Relaxed surfaces of MnRu3 (P63/mmc)

Miller indices refer to the conventional cell with roughly a = 5.3 Å, c = 4.2 Å. A slab's termination, or an adsorbate's site, needn't be the most stable one. Unless it was free, the lattice is the bulk crystal's, which may come from another functional.

A (10-13) slab (16 Mn and 48 Ru atoms, net moment 23.9 μB), relaxed in r2SCAN:
64
Lattice="5.3827 0 0 2.6913 14.6297 0 0 0 25.5974" pbc="T T F"
Ru 1.325 2.779 7.393
Ru 4.058 2.779 7.393
Mn 2.691 0.528 7.894
Ru 5.383 0.605 8.022
Mn 2.691 7.079 8.19
Ru 5.383 7.059 8.281
Ru 4.019 12.985 8.649
Ru 6.746 12.985 8.649
Ru 1.309 4.895 8.768
Ru 4.073 4.895 8.768
Mn 2.691 10.701 9.221
Ru 5.383 10.754 9.32
Ru 2.691 2.624 9.521
Mn 5.383 2.636 9.576
Ru 4.043 8.523 9.911
Ru 6.722 8.523 9.911
Ru 1.366 0.428 10.205
Ru 4.016 0.428 10.205
Ru 2.691 6.25 10.6
Mn 5.383 6.254 10.658
Ru 2.691 12.806 10.86
Mn 5.383 12.826 10.873
Ru 1.343 4.035 11.29
Ru 4.04 4.035 11.29
Ru 4.025 10.623 11.546
Ru 6.741 10.623 11.546
Mn 2.691 1.815 12.044
Ru 5.383 1.805 12.029
Mn 2.691 8.381 12.199
Ru 5.383 8.375 12.205
Ru 4.04 14.186 12.694
Ru 6.725 14.186 12.694
Ru 1.342 6.162 12.903
Ru 4.04 6.162 12.903
Mn 2.691 11.967 13.399
Ru 5.383 11.972 13.392
Ru 2.691 3.913 13.568
Mn 5.383 3.903 13.553
Ru 4.025 9.724 14.051
Ru 6.741 9.724 14.051
Ru 1.348 1.683 14.308
Ru 4.034 1.683 14.308
Ru 2.691 7.541 14.738
Mn 5.383 7.521 14.725
Mn 5.383 14.094 14.939
Ru 2.691 14.097 14.997
Ru 1.325 5.29 15.392
Ru 4.058 5.29 15.392
Ru 4.043 11.824 15.686
Ru 6.722 11.824 15.686
Mn 2.691 3.082 16.021
Ru 5.383 3.094 16.076
Ru 5.383 9.594 16.278
Mn 2.691 9.647 16.377
Ru 1.382 0.823 16.829
Ru 4.001 0.823 16.829
Ru 1.364 7.362 16.948
Ru 4.019 7.362 16.948
Ru 5.383 13.288 17.316
Mn 2.691 13.269 17.408
Ru 2.691 5.112 17.575
Mn 5.383 5.189 17.704
Ru 1.367 2.938 18.205
Ru 4.016 2.938 18.205
